Relaxed crystal structures

Tl2SrSe2 (R-3m), relaxed in r2SCAN+rVV10:
{"group": "R-3m", "cell": {"a": 4.404, "c": 27.997}, "sites": [["Tl", "6c", 0, 0, 0.2097], ["Sr", "3a", 0, 0, 0], ["Se", "6c", 0, 0, 0.3972]]}

Tl2PbSe2 (R-3m), relaxed in r2SCAN+rVV10:
{"group": "R-3m", "cell": {"a": 4.39, "c": 27.369}, "sites": [["Tl", "6c", 0, 0, 0.2099], ["Pb", "3a", 0, 0, 0], ["Se", "6c", 0, 0, 0.3968]]}

Tl2ZnSe2 (P-4m2), relaxed in r2SCAN+rVV10:
{"group": "P-4m2", "cell": {"a": 3.914, "c": 8.678}, "sites": [["Tl", "2g", 0, 0.5, 0.6525], ["Zn", "1a", 0, 0, 0], ["Se", "2g", 0, 0.5, 0.1748]]}

Tl2MgSe2 (P-4m2), relaxed in r2SCAN+rVV10:
{"group": "P-4m2", "cell": {"a": 3.953, "c": 8.949}, "sites": [["Tl", "2g", 0, 0.5, 0.6465], ["Mg", "1a", 0, 0, 0], ["Se", "2g", 0, 0.5, 0.1859]]}

Tl2BaSe2 (P-3m1), relaxed in r2SCAN+rVV10:
{"group": "P-3m1", "cell": {"a": 4.492, "c": 9.872}, "sites": [["Tl", "2d", "1/3", "2/3", 0.6347], ["Ba", "1a", 0, 0, 0], ["Se", "2d", "1/3", "2/3", 0.1973]]}

Tl2BaSe2 (R-3m), relaxed in optB88-vdW:
{"group": "R-3m", "cell": {"a": 4.593, "c": 28.292}, "sites": [["Tl", "6c", 0, 0, 0.2087], ["Ba", "3a", 0, 0, 0], ["Se", "6c", 0, 0, 0.4008]]}

Tl2GeSe2 (R-3m), relaxed in r2SCAN+rVV10:
{"group": "R-3m", "cell": {"a": 4.132, "c": 27.832}, "sites": [["Tl", "6c", 0, 0, 0.2145], ["Ge", "3a", 0, 0, 0], ["Se", "6c", 0, 0, 0.3875]]}
